Relaxed crystal structures

Nb3Mn3GaGe2 (P-62m), relaxed in LDA:
{"group": "P-62m", "cell": {"a": 6.421, "c": 3.476}, "sites": [["Nb", "3g", 0.5887, 0, 0.5], ["Mn", "3f", 0.2484, 0, 0], ["Ge", "2c", "1/3", "2/3", 0], ["Ga", "1b", 0, 0, 0.5]]}

Nb3CrMn2Ge3 (Amm2), relaxed in LDA:
{"group": "Amm2", "cell": {"a": 3.424, "b": 11.208, "c": 6.511}, "sites": [["Nb", "2b", 0.5, 0, 0.592], ["Nb", "4e", 0.5, 0.298, 0.7095], ["Cr", "2a", 0, 0, 0.2517], ["Mn", "4d", 0, 0.125, 0.8786], ["Ge", "4d", 0, 0.3319, 0.0064], ["Ge", "2b", 0.5, 0, -0.0041]]}

ZrNb3Mn4Si4 (P-62m), relaxed in LDA:
{"group": "P-62m", "cell": {"a": 12.798, "c": 3.404}, "sites": [["Zr", "3g", 0.2943, 0, 0.5], ["Nb", "3g", 0.7946, 0, 0.5], ["Nb", "6k", 0.2975, 0.5017, 0.5], ["Mn", "3f", 0.1224, 0, 0], ["Mn", "3f", 0.6219, 0, 0], ["Mn", "6j", 0.1246, 0.5026, 0], ["Si", "2c", "1/3", "2/3", 0], ["Si", "6j", 0.1717, 0.3356, 0], ["Si", "1b", 0, 0, 0.5], ["Si", "3g", 0.5013, 0, 0.5]]}

HfNb3Mn4Ge4 (P-62m), relaxed in LDA:
{"group": "P-62m", "cell": {"a": 12.917, "c": 3.481}, "sites": [["Hf", "3g", 0.2942, 0, 0.5], ["Nb", "3g", 0.7938, 0, 0.5], ["Nb", "6k", 0.2968, 0.5014, 0.5], ["Mn", "3f", 0.1232, 0, 0], ["Mn", "3f", 0.6224, 0, 0], ["Mn", "6j", 0.1247, 0.502, 0], ["Ge", "2c", "1/3", "2/3", 0], ["Ge", "6j", 0.1697, 0.3351, 0], ["Ge", "1b", 0, 0, 0.5], ["Ge", "3g", 0.5003, 0, 0.5]]}
